Relaxed structures: Fm-3m Pd(110) on Pm-3m NdCd(110)

2 cells of Pd(110) on 1 of NdCd(110), with [001] along [001]; the film is strained by −1.9% and −1.9% in the plane and +2.6% along its normal. The learned potential PET-MAD placed the film on the substrate, for up to three pairs of terminations. DFT then relaxed up to 6 Å on each side of the interface, with the rest of the substrate held and the rest of the film rigid, and the same atoms of each slab alone.

The interface (Cd5Nd5Pd18), relaxed in r2SCAN+rVV10:
28
Lattice="3.8227 0 0 0 5.4061 0 0 0 38.4" pbc="T T F"
Nd 3.82 5.405 6.893
Cd 1.913 2.705 7.194
Cd 1.917 0.004 9.583
Nd 3.816 2.701 9.898
Nd 0 0 12.609
Cd 1.911 2.703 12.609
Nd 3.814 2.714 15.247
Cd 1.902 0.011 15.559
Cd 1.895 2.712 17.849
Nd 3.799 0.01 18.559
Pd 1.883 1.377 20.228
Pd 1.883 4.05 20.227
Pd 3.793 0.011 21.631
Pd 3.793 2.714 21.647
Pd 1.881 1.36 23.063
Pd 1.881 4.069 23.063
Pd 3.792 0.013 24.478
Pd 3.792 2.716 24.478
Pd 1.881 1.365 25.888
Pd 1.881 4.069 25.888
Pd 3.792 0.013 27.272
Pd 3.792 2.716 27.272
Pd 1.881 1.366 28.683
Pd 1.881 4.069 28.683
Pd 3.793 0.013 30.119
Pd 3.793 2.716 30.119
Pd 1.883 1.363 31.445
Pd 1.883 4.066 31.445

The strained slab of Fm-3m Pd(110) alone (Pd18), relaxed in r2SCAN+rVV10:
18
Lattice="3.8227 0 0 0 5.4061 0 0 0 25.6" pbc="T T F"
Pd 1.869 1.372 7.249
Pd 1.869 4.075 7.249
Pd 3.779 0.02 8.567
Pd 3.779 2.723 8.567
Pd 1.867 1.372 9.996
Pd 1.867 4.075 9.996
Pd 3.779 0.021 11.404
Pd 3.779 2.724 11.404
Pd 1.868 1.373 12.804
Pd 1.868 4.076 12.804
Pd 3.779 0.021 14.188
Pd 3.779 2.724 14.188
Pd 1.868 1.373 15.599
Pd 1.868 4.077 15.599
Pd 3.78 0.02 17.035
Pd 3.78 2.723 17.035
Pd 1.87 1.37 18.361
Pd 1.87 4.073 18.361
